Relaxed point defects in BaSiC3 (P6/mmm)

Each is one defect in a periodic cell, named by the atoms that it adds and removes. Nearby atoms may have rearranged, and its site needn't be the most stable one. Unless it was free, the lattice is the bulk crystal's, which may come from another functional.

O in place of one C atom (Ba14C41OSi14), relaxed in r2SCAN:
70
Lattice="-4.3005 0 10.1978 -2.1503 -11.1731 0 10.7513 3.7244 0" pbc="T T T"
C 0.706 -8.703 0.024
C 1.427 -7.454 0.027
C 0.717 -6.218 0.041
C 1.434 -4.971 0.04
C 2.866 -4.968 0.019
C 5.732 -4.967 0.011
C 7.161 -4.966 0.005
C -0.719 -3.725 0.029
C 0.714 -3.733 0.043
C 3.58 -3.724 0.022
C 5.008 -3.725 0.011
C 7.883 -3.725 0.021
C 2.855 -2.477 0.016
C 7.165 -2.482 0.008
C 7.884 -1.242 0.025
C 9.318 -1.246 0.038
C 7.177 0 0.011
C 7.886 1.239 0.01
C 9.32 1.242 0.01
C -1.439 -7.448 0.057
C -0.719 -6.208 0.059
C 3.598 -1.245 0.058
C 3.597 1.239 0.062
C 2.991 -0.004 0.436
O 2.037 -0.01 1.313
Ba -0.068 -0.004 2.551
Ba 4.27 -7.47 2.703
Ba 2.15 -3.669 2.742
Ba -0.033 -7.52 2.76
Ba 6.394 -3.671 2.75
Ba 8.615 -0.028 2.764
Ba 4.274 0.018 2.859
Si 6.415 -6.207 4.847
Si 2.126 -6.209 4.859
Si 0.024 -2.462 4.905
Si 6.485 1.239 4.918
Si -2.174 -6.223 4.968
Si 4.257 -2.441 5.007
Si 2.041 1.235 5.015
Si 2.126 -8.671 5.241
Si 0.001 -4.965 5.247
Si 4.264 -4.952 5.192
Si -2.115 -1.254 5.168
Si -2.241 -8.705 5.255
Si 6.447 -1.233 5.324
Si 2.097 -1.213 5.391
Ba -0.036 -7.461 7.428
Ba 4.375 -7.46 7.378
Ba -4.374 -7.498 7.482
Ba 2.152 -3.778 7.464
Ba -2.153 -3.662 7.471
Ba -0.138 0.015 7.495
Ba 4.301 0.058 7.482
C -5.763 -9.839 9.681
C -3.61 -1.335 9.678
C 2.881 -7.448 9.953
C 3.599 -6.186 9.959
C 5.75 2.461 9.957
C -5.036 -8.698 10.114
C -0.711 -8.691 10.147
C 1.447 -7.45 10.11
C -2.884 -2.479 10.102
C 0.726 -8.685 10.153
C -1.436 -7.452 10.185
C -0.716 -6.212 10.185
C 0.72 -6.211 10.164
C 1.438 -2.485 10.174
C 0.731 -1.24 10.164
C 1.437 -0.003 10.185
C 0.732 1.24 10.161
